Relaxed structures: Cs2AgAs

Biaxial strain was applied to Cs2AgAs in the (001) plane. Positive strain is tensile. Indices refer to the conventional cell of the ordered crystal (Cmcm). The atoms and the rest of the lattice relaxed, so that the only stress is the imposed one.

Cs2AgAs (Cmcm), +1.5% biaxial strain in the (001) plane, relaxed in r2SCAN:
{"group": "Cmcm", "cell": {"a": 11.345, "b": 8.308, "c": 6.379}, "sites": [["Ag", "4a", 0, 0, 0], ["As", "4c", 0, 0.2388, 0.75], ["Cs", "8g", 0.169, 0.3524, 0.25]]}

Cs2AgAs (Cmcm), +1.5% biaxial strain in the (001) plane, relaxed in PBEsol:
{"group": "Cmcm", "cell": {"a": 11.164, "b": 8.186, "c": 6.237}, "sites": [["Ag", "4a", 0, 0, 0], ["As", "4c", 0, 0.2421, 0.25], ["Cs", "8g", 0.1694, 0.3524, 0.75]]}

Cs2AgAs (Cmcm), +1.5% biaxial strain in the (001) plane, relaxed in r2SCAN+D4:
{"group": "Cmcm", "cell": {"a": 11.291, "b": 8.28, "c": 6.335}, "sites": [["Ag", "4a", 0, 0, 0], ["As", "4c", 0, 0.2404, 0.75], ["Cs", "8g", 0.1694, 0.3531, 0.25]]}

Cs2AgAs (Cmcm), +3% biaxial strain in the (001) plane, relaxed in r2SCAN:
{"group": "Cmcm", "cell": {"a": 11.513, "b": 8.431, "c": 6.299}, "sites": [["Ag", "4a", 0, 0, 0], ["As", "4c", 0, 0.2379, 0.25], ["Cs", "8g", 0.1679, 0.3513, 0.75]]}

Cs2AgAs (Cmcm), +3% biaxial strain in the (001) plane, relaxed in PBEsol:
{"group": "Cmcm", "cell": {"a": 11.329, "b": 8.307, "c": 6.163}, "sites": [["Ag", "4a", 0, 0, 0], ["As", "4c", 0, 0.241, 0.25], ["Cs", "8g", 0.1683, 0.3513, 0.75]]}

Cs2AgAs (Cmcm), +3% biaxial strain in the (001) plane, relaxed in r2SCAN+D4:
{"group": "Cmcm", "cell": {"a": 11.458, "b": 8.403, "c": 6.258}, "sites": [["Ag", "4a", 0, 0, 0], ["As", "4c", 0, 0.2394, 0.25], ["Cs", "8g", 0.1684, 0.3522, 0.75]]}

Cs2AgAs (Cmcm), +4.5% biaxial strain in the (001) plane, relaxed in r2SCAN:
{"group": "Cmcm", "cell": {"a": 11.68, "b": 8.554, "c": 6.226}, "sites": [["Ag", "4a", 0, 0, 0], ["As", "4c", 0, 0.2368, 0.25], ["Cs", "8g", 0.1667, 0.3498, 0.75]]}

Cs2AgAs (Cmcm), +4.5% biaxial strain in the (001) plane, relaxed in PBEsol:
{"group": "Cmcm", "cell": {"a": 11.494, "b": 8.428, "c": 6.097}, "sites": [["Ag", "4a", 0, 0, 0], ["As", "4c", 0, 0.2395, 0.75], ["Cs", "8g", 0.167, 0.3499, 0.25]]}

Cs2AgAs (Cmcm), +4.5% biaxial strain in the (001) plane, relaxed in r2SCAN+D4:
{"group": "Cmcm", "cell": {"a": 11.625, "b": 8.525, "c": 6.187}, "sites": [["Ag", "4a", 0, 0, 0], ["As", "4c", 0, 0.2382, 0.75], ["Cs", "8g", 0.1673, 0.3509, 0.25]]}

Cs2AgAs (Cmcm), +4.5% biaxial strain in the (001) plane, other dimensions held, relaxed in r2SCAN:
{"group": "Cmcm", "cell": {"a": 11.68, "b": 8.554, "c": 6.467}, "sites": [["Ag", "4a", 0, 0, 0], ["As", "4c", 0, 0.2319, 0.25], ["Cs", "8g", 0.1666, 0.3475, 0.75]]}

Cs2AgAs (Cmcm), +4.5% biaxial strain in the (001) plane, other dimensions held, relaxed in PBEsol:
{"group": "Cmcm", "cell": {"a": 11.494, "b": 8.428, "c": 6.318}, "sites": [["Ag", "4a", 0, 0, 0], ["As", "4c", 0, 0.235, 0.75], ["Cs", "8g", 0.1668, 0.3477, 0.25]]}

Cs2AgAs (Cmcm), +4.5% biaxial strain in the (001) plane, other dimensions held, relaxed in r2SCAN+D4:
{"group": "Cmcm", "cell": {"a": 11.625, "b": 8.525, "c": 6.42}, "sites": [["Ag", "4a", 0, 0, 0], ["As", "4c", 0, 0.2336, 0.75], ["Cs", "8g", 0.167, 0.3488, 0.25]]}
